Relaxed structures from a DFT study of Si3Ge (P-4m2) with Sb on 0.694% of the Si sites (2.5×10²⁰ cm⁻³); ordered alloy, periodic array of neutral dopants, site beside 2 Si and 2 Ge, at the undoped r2SCAN lattice

They can include metastable forms, forms that only their symmetry keeps from distorting, and reference structures, such as a clean host or a free molecule. Many lattices were held, and may come from another functional.

A doped cell (48 Ge, 1 Sb and 143 Si atoms), relaxed in r2SCAN on the undoped crystal's lattice:
192
Lattice="15.5421 0 0 0 15.5421 0 0 0 16.4779" pbc="T T T"
Ge 3.895 3.896 0.002
Ge 7.771 3.888 0
Ge 11.647 3.896 0.002
Ge 3.888 7.774 -0.001
Ge 7.771 7.772 -0.001
Ge 11.654 7.774 -0.001
Ge 3.888 11.654 -0.001
Ge 7.771 11.656 -0.001
Ge 11.654 11.654 -0.001
Ge 3.895 15.531 0.002
Ge 7.771 15.54 0
Ge 11.647 15.531 0.002
Sb 0 1.943 1.393
Si 3.932 1.943 1.39
Si 7.771 1.943 1.401
Si 11.61 1.943 1.39
Si 3.893 5.836 1.405
Si 7.771 5.83 1.403
Si 11.649 5.836 1.405
Si 0 5.874 1.423
Si 0 9.714 1.407
Si 3.887 9.714 1.405
Si 7.771 9.714 1.404
Si 11.655 9.714 1.405
Si 0 13.554 1.423
Si 3.893 13.592 1.405
Si 7.771 13.597 1.403
Si 11.649 13.592 1.405
Si 1.954 5.836 2.747
Si 5.832 5.831 2.748
Si 9.71 5.831 2.748
Si 13.588 5.836 2.747
Si 1.944 9.714 2.745
Si 5.829 9.714 2.746
Si 9.713 9.714 2.746
Si 13.598 9.714 2.745
Si 1.954 13.591 2.747
Si 5.832 13.597 2.748
Si 9.71 13.597 2.748
Si 13.588 13.591 2.747
Si 5.848 1.943 2.755
Si 9.694 1.943 2.755
Si 2.105 1.943 2.862
Si 13.437 1.943 2.862
Si 1.959 3.918 4.125
Si 5.833 3.89 4.09
Si 9.709 3.89 4.09
Si 13.583 3.918 4.125
Si 1.946 7.776 4.094
Si 5.829 7.773 4.089
Si 9.713 7.773 4.089
Si 13.597 7.776 4.094
Si 1.946 11.652 4.094
Si 5.829 11.655 4.089
Si 9.713 11.655 4.089
Si 13.597 11.652 4.094
Si 1.959 15.509 4.125
Si 5.833 15.537 4.09
Si 9.709 15.537 4.09
Si 13.583 15.509 4.125
Ge 0 0.002 5.507
Ge 0 3.884 5.507
Ge 3.906 3.896 5.517
Ge 7.771 3.889 5.498
Ge 11.637 3.896 5.517
Ge 0 7.773 5.492
Ge 3.89 7.772 5.496
Ge 7.771 7.771 5.491
Ge 11.652 7.772 5.496
Ge 0 11.655 5.492
Ge 3.89 11.655 5.496
Ge 7.771 11.657 5.491
Ge 11.652 11.655 5.496
Ge 3.906 15.532 5.517
Ge 7.771 15.539 5.498
Ge 11.637 15.532 5.517
Si 0 1.943 6.91
Si 3.89 1.943 6.907
Si 7.771 1.943 6.895
Si 11.652 1.943 6.907
Si 0 5.835 6.902
Si 3.894 5.839 6.911
Si 7.771 5.833 6.899
Si 11.648 5.839 6.911
Si 0 9.714 6.898
Si 3.888 9.714 6.899
Si 7.771 9.714 6.89
Si 11.654 9.714 6.899
Si 0 13.593 6.902
Si 3.894 13.588 6.911
Si 7.771 13.595 6.899
Si 11.648 13.588 6.911
Si 1.946 1.943 8.244
Si 5.835 1.943 8.243
Si 9.708 1.943 8.243
Si 13.596 1.943 8.244
Si 1.944 5.832 8.241
Si 5.835 5.834 8.247
Si 9.707 5.834 8.247
Si 13.598 5.832 8.241
Si 1.943 9.714 8.236
Si 5.834 9.714 8.234
Si 9.708 9.714 8.234
Si 13.599 9.714 8.236
Si 1.944 13.596 8.241
Si 5.835 13.594 8.247
Si 9.707 13.594 8.247
Si 13.598 13.596 8.241
Si 5.833 -0.001 9.581
Si 9.709 -0.001 9.581
Si 1.945 3.888 9.58
Si 5.833 3.886 9.581
Si 9.709 3.886 9.581
Si 13.597 3.888 9.58
Si 1.942 7.774 9.581
Si 5.837 7.778 9.581
Si 9.705 7.778 9.581
Si 13.6 7.774 9.581
Si 5.837 11.65 9.581
Si 9.705 11.65 9.581
Si 1.942 11.653 9.581
Si 13.6 11.653 9.581
Si 1.945 15.539 9.58
Si 13.597 15.539 9.58
Ge 7.771 -0.001 10.991
Ge 0 3.89 10.98
Ge 3.889 3.888 10.98
Ge 7.771 3.887 10.991
Ge 11.653 3.888 10.98
Ge 0 7.777 10.984
Ge 3.891 7.777 10.974
Ge 7.771 7.776 10.994
Ge 11.652 7.777 10.974
Ge 0 11.651 10.984
Ge 3.891 11.65 10.974
Ge 7.771 11.652 10.994
Ge 11.652 11.65 10.974
Ge 0 15.538 10.98
Ge 3.889 15.539 10.98
Ge 11.653 15.539 10.98
Si 0 1.943 12.376
Si 3.894 1.943 12.38
Si 7.771 1.943 12.39
Si 11.648 1.943 12.38
Si 0 5.832 12.383
Si 3.895 5.837 12.374
Si 7.771 5.83 12.392
Si 11.647 5.837 12.374
Si 0 9.714 12.393
Si 3.889 9.714 12.385
Si 7.771 9.714 12.397
Si 11.653 9.714 12.385
Si 0 13.596 12.383
Si 3.895 13.59 12.374
Si 7.771 13.597 12.392
Si 11.647 13.59 12.374
Si 1.944 1.943 13.712
Si 5.829 1.943 13.732
Si 9.713 1.943 13.732
Si 13.598 1.943 13.712
Si 1.954 5.847 13.708
Si 5.827 5.832 13.729
Si 9.715 5.832 13.729
Si 13.588 5.847 13.708
Si 1.947 9.714 13.726
Si 5.827 9.714 13.732
Si 9.715 9.714 13.732
Si 13.595 9.714 13.726
Si 1.954 13.581 13.708
Si 5.827 13.595 13.729
Si 9.715 13.595 13.729
Si 13.588 13.581 13.708
Si 1.984 3.899 15.034
Si 13.558 3.899 15.034
Si 1.984 15.529 15.034
Si 13.558 15.529 15.034
Si 5.833 3.888 15.068
Si 9.709 3.888 15.068
Si 1.949 7.775 15.071
Si 5.829 7.772 15.073
Si 9.713 7.772 15.073
Si 13.593 7.775 15.071
Si 1.949 11.653 15.071
Si 5.829 11.655 15.073
Si 9.713 11.655 15.073
Si 13.593 11.653 15.071
Si 5.833 15.54 15.068
Si 9.709 15.54 15.068
Ge 0 4.061 16.35
Ge 0 15.367 16.35
Ge 0 7.789 16.468
Ge 0 11.638 16.468

A doped cell (48 Ge, 1 Sb and 143 Si atoms), relaxed in r2SCAN on the undoped crystal's lattice:
192
Lattice="15.5421 0 0 0 15.5421 0 0 0 16.4779" pbc="T T T"
Ge 7.776 3.891 -0.001
Ge 11.652 3.891 -0.001
Ge 7.773 7.773 -0.001
Ge 11.655 7.773 -0.001
Ge 7.773 11.655 -0.001
Ge 11.655 11.655 -0.001
Ge 7.776 15.537 -0.001
Ge 11.652 15.537 -0.001
Si 4.053 1.943 1.283
Si 15.375 1.943 1.283
Si 7.791 1.943 1.396
Si 11.637 1.943 1.396
Si 3.897 5.838 1.405
Si 7.775 5.832 1.402
Si 11.653 5.832 1.402
Si 15.531 5.838 1.405
Si 3.887 9.714 1.405
Si 7.772 9.714 1.404
Si 11.656 9.714 1.404
Si 15.54 9.714 1.405
Si 3.897 13.589 1.405
Si 7.775 13.596 1.402
Si 11.653 13.596 1.402
Si 15.531 13.589 1.405
Sb 1.943 1.943 2.746
Si 9.714 1.943 2.75
Si 5.836 5.836 2.746
Si 9.714 5.83 2.747
Si 13.591 5.836 2.746
Si 1.943 5.874 2.731
Si 1.943 9.714 2.743
Si 5.83 9.714 2.745
Si 9.714 9.714 2.746
Si 13.598 9.714 2.745
Si 1.943 13.553 2.731
Si 5.836 13.591 2.746
Si 9.714 13.598 2.747
Si 13.591 13.591 2.746
Si 5.874 1.943 2.762
Si 13.553 1.943 2.762
Si 5.838 3.897 4.087
Si 9.714 3.887 4.087
Si 13.589 3.897 4.087
Si 1.943 7.791 4.097
Si 5.832 7.775 4.09
Si 9.714 7.772 4.089
Si 13.596 7.775 4.09
Si 1.943 11.637 4.097
Si 5.832 11.653 4.09
Si 9.714 11.656 4.089
Si 13.596 11.653 4.09
Si 5.838 15.531 4.087
Si 9.714 15.54 4.087
Si 13.589 15.531 4.087
Si 1.943 4.053 4.21
Si 1.943 15.375 4.21
Ge 3.924 3.9 5.531
Ge 7.776 3.888 5.499
Ge 11.651 3.888 5.499
Ge 15.503 3.9 5.531
Ge 3.891 7.776 5.494
Ge 7.773 7.773 5.494
Ge 11.655 7.773 5.494
Ge 15.537 7.776 5.494
Ge 3.891 11.652 5.494
Ge 7.773 11.655 5.494
Ge 11.655 11.655 5.494
Ge 15.537 11.652 5.494
Ge 3.924 15.527 5.531
Ge 7.776 15.539 5.499
Ge 11.651 15.539 5.499
Ge 15.503 15.527 5.531
Si 0 1.943 6.915
Si 3.885 1.943 6.915
Si 7.773 1.943 6.897
Si 11.654 1.943 6.897
Si 3.895 5.849 6.92
Si 7.771 5.833 6.9
Si 11.656 5.833 6.9
Si 15.532 5.849 6.92
Si 3.889 9.714 6.902
Si 7.771 9.714 6.897
Si 11.657 9.714 6.897
Si 15.539 9.714 6.902
Si 3.895 13.579 6.92
Si 7.771 13.595 6.9
Si 11.656 13.595 6.9
Si 15.532 13.579 6.92
Si 5.836 1.943 8.246
Si 9.714 1.943 8.241
Si 13.592 1.943 8.246
Si 1.943 5.832 8.248
Si 9.714 5.831 8.239
Si 1.943 9.714 8.237
Si 5.832 9.714 8.242
Si 9.714 9.714 8.233
Si 13.596 9.714 8.242
Si 1.943 13.595 8.248
Si 9.714 13.597 8.239
Si 1.943 1.943 8.253
Si 5.838 5.837 8.252
Si 13.59 5.837 8.252
Si 5.838 13.591 8.252
Si 13.59 13.591 8.252
Si 1.943 3.889 9.587
Si 5.832 3.888 9.584
Si 9.714 3.887 9.578
Si 13.595 3.888 9.584
Si 1.943 7.777 9.584
Si 5.834 7.777 9.59
Si 9.714 7.776 9.576
Si 13.593 7.777 9.59
Si 1.943 11.651 9.584
Si 5.834 11.651 9.59
Si 9.714 11.651 9.576
Si 13.593 11.651 9.59
Si 1.943 15.538 9.587
Si 5.832 15.539 9.584
Si 9.714 15.54 9.578
Si 13.595 15.539 9.584
Ge 7.775 -0.001 10.985
Ge 11.652 -0.001 10.985
Ge 3.889 3.889 10.985
Ge 7.775 3.886 10.985
Ge 11.652 3.886 10.985
Ge 15.539 3.889 10.985
Ge -0.001 7.775 10.985
Ge 3.886 7.775 10.985
Ge 7.779 7.779 10.985
Ge 11.649 7.779 10.985
Ge 7.779 11.649 10.985
Ge 11.649 11.649 10.985
Ge -0.001 11.652 10.985
Ge 3.886 11.652 10.985
Ge 3.889 15.539 10.985
Ge 15.539 15.539 10.985
Si 3.889 1.943 12.383
Si 7.777 1.943 12.386
Si 11.651 1.943 12.386
Si 15.538 1.943 12.383
Si 3.888 5.832 12.387
Si 7.777 5.834 12.381
Si 11.651 5.834 12.381
Si 15.539 5.832 12.387
Si 3.887 9.714 12.392
Si 7.776 9.714 12.395
Si 11.651 9.714 12.395
Si 15.54 9.714 12.392
Si 3.888 13.595 12.387
Si 7.777 13.593 12.381
Si 11.651 13.593 12.381
Si 15.539 13.595 12.387
Si 1.943 1.943 13.718
Si 5.832 1.943 13.723
Si 9.714 1.943 13.734
Si 13.595 1.943 13.723
Si 1.943 5.836 13.725
Si 5.837 5.838 13.718
Si 9.714 5.832 13.728
Si 13.591 5.838 13.718
Si 1.943 9.714 13.729
Si 5.831 9.714 13.732
Si 9.714 9.714 13.738
Si 13.597 9.714 13.732
Si 1.943 13.592 13.725
Si 5.837 13.59 13.718
Si 9.714 13.596 13.728
Si 13.591 13.59 13.718
Si 1.943 0 15.056
Si 1.943 3.885 15.056
Si 5.849 3.895 15.051
Si 9.714 3.889 15.068
Si 13.579 3.895 15.051
Si 1.943 7.773 15.073
Si 5.833 7.771 15.07
Si 9.714 7.771 15.074
Si 13.595 7.771 15.07
Si 1.943 11.654 15.073
Si 5.833 11.656 15.07
Si 9.714 11.657 15.074
Si 13.595 11.656 15.07
Si 5.849 15.532 15.051
Si 9.714 15.539 15.068
Si 13.579 15.532 15.051
Ge 3.9 3.924 16.44
Ge 15.527 3.924 16.44
Ge 3.9 15.503 16.44
Ge 15.527 15.503 16.44
Ge 3.888 7.776 16.472
Ge 15.539 7.776 16.472
Ge 3.888 11.651 16.472
Ge 15.539 11.651 16.472
